Relaxed structures: C2/m CuAl(11-2) on Pbam Ca2SnO4(010)

2 cells of CuAl(11-2) on 6 of Ca2SnO4(010), with [1-10] along [001]; the film is strained by +3.7% and +1.0% in the plane and −1.6% along its normal. The learned potential PET-MAD placed the film on the substrate, for up to three pairs of terminations. DFT then relaxed up to 6 Å on each side of the interface, with the rest of the substrate held and the rest of the film rigid, and the same atoms of each slab alone.

The interface (Al50Ca48Cu50O96Sn24), relaxed in r2SCAN+rVV10:
268
Lattice="6.5358 0 0 0 17.2438 0 0 0 44.8" pbc="T T F"
O 0 1.084 7.007
O 3.268 1.084 7.007
O 0 6.832 7.007
O 3.268 6.832 7.007
O 0 12.58 7.007
O 3.268 12.58 7.007
Sn 1.633 5.712 7.618
Sn 4.901 5.712 7.618
Sn 1.633 11.46 7.618
Sn 4.901 11.46 7.618
Sn 1.633 17.208 7.618
Sn 4.901 17.208 7.618
O 0 4.421 7.986
O 3.268 4.421 7.986
O 0 10.169 7.986
O 3.268 10.169 7.986
O 0 15.917 7.986
O 3.268 15.917 7.986
Ca 0 2.467 9.188
Ca 3.268 2.467 9.188
Ca 0 8.215 9.188
Ca 3.268 8.215 9.188
Ca 0 13.963 9.188
Ca 3.268 13.963 9.188
O 1.632 0.795 9.443
O 4.9 0.795 9.443
O 1.632 6.543 9.443
O 4.9 6.543 9.443
O 1.632 12.291 9.443
O 4.9 12.291 9.443
O 1.632 3.655 10.454
O 4.9 3.655 10.454
O 1.632 9.403 10.454
O 4.9 9.403 10.454
O 1.632 15.151 10.454
O 4.9 15.151 10.454
Ca 3.267 5.342 10.64
Ca 6.535 5.342 10.64
Ca 3.267 11.09 10.64
Ca 6.535 11.09 10.64
Ca 3.267 16.838 10.64
Ca 6.535 16.838 10.64
O 0 1.569 11.886
O 3.268 1.569 11.886
O 0 7.317 11.886
O 3.268 7.317 11.886
O 0 13.065 11.886
O 3.268 13.065 11.886
Sn 1.634 2.874 12.328
Sn 4.902 2.874 12.328
Sn 1.634 8.622 12.328
Sn 4.902 8.622 12.328
Sn 1.634 14.37 12.328
Sn 4.902 14.37 12.328
O 0 4.179 12.803
O 3.268 4.179 12.803
O 0 9.927 12.803
O 3.268 9.927 12.803
O 0 15.675 12.803
O 3.268 15.675 12.803
Ca 0 0.403 14.087
Ca 3.268 0.403 14.087
Ca 0 6.151 14.087
Ca 3.268 6.151 14.087
Ca 0 11.899 14.087
Ca 3.268 11.899 14.087
O 1.634 2.088 14.199
O 4.902 2.088 14.199
O 1.634 7.836 14.199
O 4.902 7.836 14.199
O 1.634 13.584 14.199
O 4.902 13.584 14.199
O 1.634 4.962 15.298
O 4.902 4.962 15.298
O 1.634 10.71 15.298
O 4.902 10.71 15.298
O 1.634 16.458 15.298
O 4.902 16.458 15.298
Ca 0 3.277 15.41
Ca 3.268 3.277 15.41
Ca 0 9.024 15.41
Ca 3.268 9.024 15.41
Ca 0 14.773 15.41
Ca 3.268 14.773 15.41
O 0 1.305 16.693
O 3.268 1.305 16.693
O 0 7.053 16.693
O 3.268 7.053 16.693
O 0 12.801 16.693
O 3.268 12.801 16.693
Sn 1.634 0 17.168
Sn 4.902 0 17.168
Sn 1.634 5.748 17.168
Sn 4.902 5.748 17.168
Sn 1.634 11.496 17.168
Sn 4.902 11.496 17.168
O 0 4.443 17.644
O 3.268 4.443 17.644
O 0 10.191 17.644
O 3.268 10.191 17.644
O 0 15.939 17.644
O 3.268 15.939 17.644
Ca 0 2.471 18.927
Ca 3.268 2.471 18.927
Ca 0 8.219 18.927
Ca 3.268 8.219 18.927
Ca 0 13.967 18.927
Ca 3.268 13.967 18.927
O 1.634 0.786 19.039
O 4.902 0.786 19.039
O 1.634 6.534 19.039
O 4.902 6.534 19.039
O 1.634 12.282 19.039
O 4.902 12.282 19.039
O 1.635 3.663 20.111
O 4.905 3.664 20.132
O 4.917 15.139 20.087
O 1.65 15.157 20.124
Ca 0 5.348 20.235
Ca 3.267 5.344 20.227
O 1.615 9.412 20.164
O 4.879 9.419 20.163
Ca 3.252 11.102 20.236
Ca 6.525 11.098 20.229
Ca 0.006 16.832 20.225
Ca 3.284 16.834 20.238
O 0.009 1.571 21.512
O 3.277 1.57 21.539
O 3.234 7.357 21.549
O 0.042 13.038 21.483
O 3.284 13.044 21.506
O 6.489 7.351 21.562
Sn 4.947 14.304 21.93
Sn 1.635 2.869 21.968
Sn 4.917 2.876 21.993
Sn 1.586 8.659 22.036
Sn 4.857 8.671 22.035
Sn 1.657 14.341 21.969
O 3.258 4.19 22.439
O 0 15.619 22.438
O 3.359 15.631 22.427
O 0.021 4.197 22.45
O 3.21 9.97 22.548
O 6.485 9.968 22.527
Ca 0.081 0.4 23.744
Ca 3.275 6.212 23.661
Ca 6.478 6.204 23.701
Ca 3.303 0.444 23.789
Ca 3.271 11.887 23.842
O 1.659 13.475 23.826
O 4.955 13.507 23.813
O 4.937 2.129 23.879
O 1.632 2.154 23.87
O 1.569 7.924 23.923
O 4.826 7.925 23.926
Ca 6.528 11.84 23.859
O 1.717 16.407 24.634
Ca 3.345 14.917 24.712
O 4.873 5.033 24.813
Ca 3.248 3.466 24.853
O 1.638 5.231 24.928
Ca 0.166 14.866 24.912
Ca 6.529 3.497 24.972
O 5.068 16.53 25.085
Ca 6.385 9.014 25.205
Ca 3.129 9.101 25.164
O 4.765 10.782 25.234
O 1.437 10.678 25.395
Al 1.861 5.97 26.561
Cu 4.581 5.177 26.818
Al 4.837 11.462 26.924
Al 5.067 16.474 26.881
Cu 4.624 13.92 27.138
Al 1.182 10.873 27.208
Cu 3.041 0.69 27.517
Al 4.719 2.714 27.535
Cu 6.347 7.051 27.553
Al 2.723 15.336 27.595
Cu 2.468 3.851 27.741
Cu 2.503 12.877 27.652
Al 0.887 1.959 27.822
Al 3.941 7.3 27.759
Al 0.251 14.048 28.031
Cu 1.727 8.384 28.079
Al 0.112 4.718 28.161
Cu 0.858 16.697 28.177
Cu 5.699 9.49 28.356
Cu 5.383 0.768 28.788
Cu 3.294 10.798 28.915
Al 4.08 4.782 29.365
Cu 3.337 2.185 29.492
Al 4.046 13.346 29.492
Cu 1.947 6.249 29.636
Al 1.443 12.232 29.828
Cu 1.856 14.805 29.836
Al 3.321 16.962 29.781
Al 3.493 8.584 29.939
Al 1.586 3.658 30.08
Al 6.252 7.621 30.057
Cu 1.072 9.775 30.097
Cu 1.05 1.103 30.174
Al 6.112 16.147 30.213
Al 5.465 2.596 30.541
Al 5.371 11.037 30.478
Cu 6.221 5.117 30.647
Cu 6.171 13.652 30.603
Cu 4.106 6.519 31.177
Cu 4.063 15.111 31.26
Cu 1.938 7.886 31.726
Al 2.763 10.513 31.759
Cu 1.926 16.495 31.762
Al 2.756 1.767 31.865
Al 1.974 5.398 32.164
Al 1.974 14.02 32.164
Cu 0.568 3.221 32.263
Cu 0.568 11.843 32.263
Al 0.123 0.708 32.431
Al 0.123 9.33 32.431
Cu 6.21 6.818 32.598
Cu 6.21 15.44 32.598
Al 4.804 4.643 32.701
Al 4.804 13.265 32.701
Cu 4.818 2.129 33.116
Al 4.01 8.21 33.079
Cu 4.818 10.751 33.116
Al 4.01 16.832 33.079
Cu 2.701 3.52 33.649
Cu 2.701 12.142 33.649
Cu 0.604 4.951 34.231
Al 1.415 7.539 34.202
Cu 0.604 13.573 34.231
Al 1.415 16.161 34.202
Cu 5.75 0.295 34.708
Al 0.647 2.412 34.684
Cu 5.75 8.917 34.708
Al 0.647 11.034 34.684
Al 5.325 6.39 34.908
Al 5.325 15.012 34.908
Cu 4.878 3.821 35.038
Cu 4.878 12.443 35.038
Al 3.426 1.696 35.196
Al 3.426 10.318 35.196
Al 2.783 5.302 35.402
Al 2.783 13.924 35.402
Cu 3.462 7.824 35.505
Cu 3.462 16.446 35.505
Cu 1.301 0.413 36.281
Cu 1.301 9.035 36.281
Cu 0.755 6.606 36.507
Cu 0.755 15.228 36.507
Cu 5.793 1.944 36.705
Cu 5.793 10.566 36.705
Al 6.516 4.373 36.823
Al 6.516 12.995 36.823
Cu 4.511 5.834 37.184
Al 5.494 8.156 37.188
Cu 4.511 14.456 37.184
Al 5.494 16.778 37.188
Cu 3.558 0.993 37.526
Al 4.064 3.439 37.532
Cu 3.558 9.615 37.526
Al 4.064 12.061 37.532
Al 1.6 2.455 37.583
Al 1.6 11.077 37.583
Cu 2.171 4.926 37.8
Cu 2.171 13.548 37.8
Al 2.652 7.374 37.873
Al 2.652 15.996 37.873
